Relaxed crystal structures

Ba2LuRuO6 (Fm-3m), relaxed in PBE:
{"group": "Fm-3m", "cell": {"a": 8.336}, "sites": [["Ba", "8c", 0.25, 0.25, 0.25], ["Lu", "4a", 0, 0, 0], ["Ru", "4b", 0.5, 0.5, 0.5], ["O", "24e", 0.2632, 0, 0]]}

Ba2LuOsO6 (Fm-3m), relaxed in PBE:
{"group": "Fm-3m", "cell": {"a": 8.357}, "sites": [["Ba", "8c", 0.25, 0.25, 0.25], ["Lu", "4a", 0, 0, 0], ["Os", "4b", 0.5, 0.5, 0.5], ["O", "24e", 0.2629, 0, 0]]}

Ba2CrOsO6 (Fm-3m), relaxed in PBE:
{"group": "Fm-3m", "cell": {"a": 8.005}, "sites": [["Ba", "8c", 0.25, 0.25, 0.25], ["Cr", "4a", 0, 0, 0], ["Os", "4b", 0.5, 0.5, 0.5], ["O", "24e", 0.2504, 0, 0]]}

Sr2CrOsO6 (Fm-3m), relaxed in PBE:
{"group": "Fm-3m", "cell": {"a": 7.842}, "sites": [["Sr", "8c", 0.25, 0.25, 0.25], ["Cr", "4a", 0, 0, 0], ["Os", "4b", 0.5, 0.5, 0.5], ["O", "24e", 0.2489, 0, 0]]}

Sr2CrRuO6 (Fm-3m), relaxed in PBE:
{"group": "Fm-3m", "cell": {"a": 7.806}, "sites": [["Sr", "8c", 0.25, 0.25, 0.25], ["Cr", "4a", 0, 0, 0], ["Ru", "4b", 0.5, 0.5, 0.5], ["O", "24e", 0.248, 0, 0]]}

Ba2NiMoO6 (Fm-3m), relaxed in PBE:
{"group": "Fm-3m", "cell": {"a": 8.1}, "sites": [["Ba", "8c", 0.25, 0.25, 0.25], ["Ni", "4a", 0, 0, 0], ["Mo", "4b", 0.5, 0.5, 0.5], ["O", "24e", 0.2603, 0, 0]]}

Ba2PdMoO6 (Fm-3m), relaxed in PBE:
{"group": "Fm-3m", "cell": {"a": 8.294}, "sites": [["Ba", "8c", 0.25, 0.25, 0.25], ["Pd", "4a", 0, 0, 0], ["Mo", "4b", 0.5, 0.5, 0.5], ["O", "24e", 0.2671, 0, 0]]}

Ba2PdTeO6 (Fm-3m), relaxed in PBE:
{"group": "Fm-3m", "cell": {"a": 8.34}, "sites": [["Ba", "8c", 0.25, 0.25, 0.25], ["Pd", "4a", 0, 0, 0], ["Te", "4b", 0.5, 0.5, 0.5], ["O", "24e", 0.2598, 0, 0]]}

Ba2PdWO6 (Fm-3m), relaxed in PBE:
{"group": "Fm-3m", "cell": {"a": 8.321}, "sites": [["Ba", "8c", 0.25, 0.25, 0.25], ["Pd", "4a", 0, 0, 0], ["W", "4b", 0.5, 0.5, 0.5], ["O", "24e", 0.2676, 0, 0]]}

Ba2CuTaO6 (Fm-3m), relaxed in PBE:
{"group": "Fm-3m", "cell": {"a": 8.151}, "sites": [["Ba", "8c", 0.25, 0.25, 0.25], ["Cu", "4a", 0, 0, 0], ["Ta", "4b", 0.5, 0.5, 0.5], ["O", "24e", 0.2545, 0, 0]]}

Ba2NiWO6 (Fm-3m), relaxed in PBE:
{"group": "Fm-3m", "cell": {"a": 8.129}, "sites": [["Ba", "8c", 0.25, 0.25, 0.25], ["Ni", "4a", 0, 0, 0], ["W", "4b", 0.5, 0.5, 0.5], ["O", "24e", 0.2609, 0, 0]]}
